Relaxed point defects in LiK3Si4 (P213)

Each is one defect in a periodic cell, named by the atoms that it adds and removes. Nearby atoms may have rearranged, and its site needn't be the most stable one. Unless it was free, the lattice is the bulk crystal's, which may come from another functional.

One Li vacancy (K48Li15Si64, charge -1), relaxed in r2SCAN+rVV10:
127
Lattice="12.2884 12.2884 0 12.2884 0 -12.2884 0 12.2884 -12.2884" pbc="T T T"
K 21.055 20.49 -23.951
Si 13.454 12.389 -22.484
K 17.767 15.812 -22.48
Si 14.528 14.526 -22.338
Si 17.323 19.242 -21.929
K 22.507 23.864 -21.891
K 14.388 17.763 -21.049
K 20.176 18.102 -20.757
Si 22.342 20.644 -20.775
K 19.051 21.936 -20.601
Li 14.214 10.333 -20.427
K 11.987 14.461 -20.114
Si 12.208 8.233 -19.731
Si 19.246 14.934 -19.544
Si 8.787 13.305 -19.197
K 15.816 14.384 -19.099
K 16.109 20.173 -18.761
Si 22.548 19.448 -18.728
Si 16.276 11.117 -18.326
Li 12.475 18.206 -18.252
K 9.443 10.246 -18.032
K 9.673 16.275 -17.782
K 21.938 16.263 -17.815
Si 14.937 17.318 -17.619
Si 18.14 22.544 -17.415
Si 13.105 15.759 -17.348
K 18.103 16.101 -16.689
K 12.865 8.821 -16.423
K 12.915 21.051 -16.374
Si 17.248 12.135 -16.329
Si 4.85 12.204 -16.341
Si 16.15 10.01 -16.208
K 13.964 12.582 -16.168
Si 16.093 22.338 -16.219
Si 13.308 5.375 -15.791
K 8.156 12.857 -15.753
K 20.493 12.91 -15.812
Si 14.909 15.777 -15.805
Si 13.371 17.592 -15.793
K 10.25 6.541 -15.139
K 16.277 6.793 -14.904
Si 9.699 9.695 -14.877
Si 11.165 11.554 -14.897
K 16.264 19.048 -14.926
Si 8.371 16.145 -14.564
K 10.552 18.717 -14.61
Si 20.648 16.088 -14.524
K 11.627 14.914 -14.383
K 23.868 14.97 -14.36
K 6.544 9.437 -14.327
Si 19.452 18.135 -14.318
Li 4.153 14.21 -14.243
Li 16.499 14.17 -14.172
K 18.721 9.964 -14.027
Si 6.253 16.271 -13.457
Si 11.48 21.902 -13.458
Si 11.561 9.676 -13.414
Si 18.551 16.089 -13.358
Si 21.906 11.115 -13.098
K 14.92 10.19 -12.951
Si 9.683 11.159 -13.017
K 14.976 22.503 -12.998
K 14.461 4.461 -12.589
K 14.624 16.702 -12.61
Li 12.113 12.108 -12.465
Si 8.236 4.845 -12.369
Si 8.249 17.245 -12.439
Si 2.093 13.453 -12.185
Li 5.924 6.245 -12.065
Li 18.209 6.323 -12.105
Si 14.441 13.445 -12.127
K 8.413 13.96 -11.991
K 20.752 13.894 -11.923
K 8.825 8.151 -11.714
Si 15.763 7.225 -11.471
Si 15.803 19.544 -11.512
Si 5.379 8.783 -11.268
Si 17.596 8.782 -11.205
Si 12.39 2.09 -11.123
Si 12.449 14.438 -11.13
K 12.655 20.745 -10.681
K 12.586 8.406 -10.613
Li 10.336 4.15 -10.367
Li 10.406 16.498 -10.406
K 4.463 11.983 -10.114
Si 13.448 12.447 -10.135
K 17.795 15.764 -10.123
K 16.705 11.963 -9.95
Si 14.564 14.561 -10.014
Si 5.071 6.976 -9.675
Si 3.565 8.809 -9.72
Si 15.783 8.768 -9.665
K 10.195 11.623 -9.656
Si 7.229 13.104 -8.815
Si 19.548 13.062 -8.774
Si 8.772 14.908 -8.795
K 14.455 17.791 -8.81
Si 8.814 2.564 -8.724
K 7.856 5.779 -8.474
Si 11.22 18.546 -8.484
Si 10.013 8.367 -8.428
Si 11.12 6.248 -8.302
K 6.795 9.671 -8.301
Li 14.175 10.403 -8.078
K 11.967 14.625 -7.873
Si 12.137 8.246 -7.331
Si 6.98 2.611 -7.219
Si 8.784 13.368 -6.981
K 15.768 14.451 -6.782
K 3.815 7.853 -6.507
Li 6.248 0.222 -6.364
Li 6.325 12.471 -6.369
Si 10.146 7.262 -6.305
Li 0.226 5.922 -6.041
Si 16.097 11.216 -6.028
K 9.965 10.546 -5.855
Si 2.614 5.066 -5.307
Si 5.985 10.145 -5.024
Si 13.065 15.8 -5.03
K 5.782 3.809 -4.433
Li 8.042 8.039 -4.248
K 13.899 12.651 -3.827
Si 2.566 3.559 -3.475
Si 9.628 9.623 -2.659
Si 11.119 11.474 -2.674
Si 7.267 5.98 -2.143
Li 12.065 12.062 -0.226
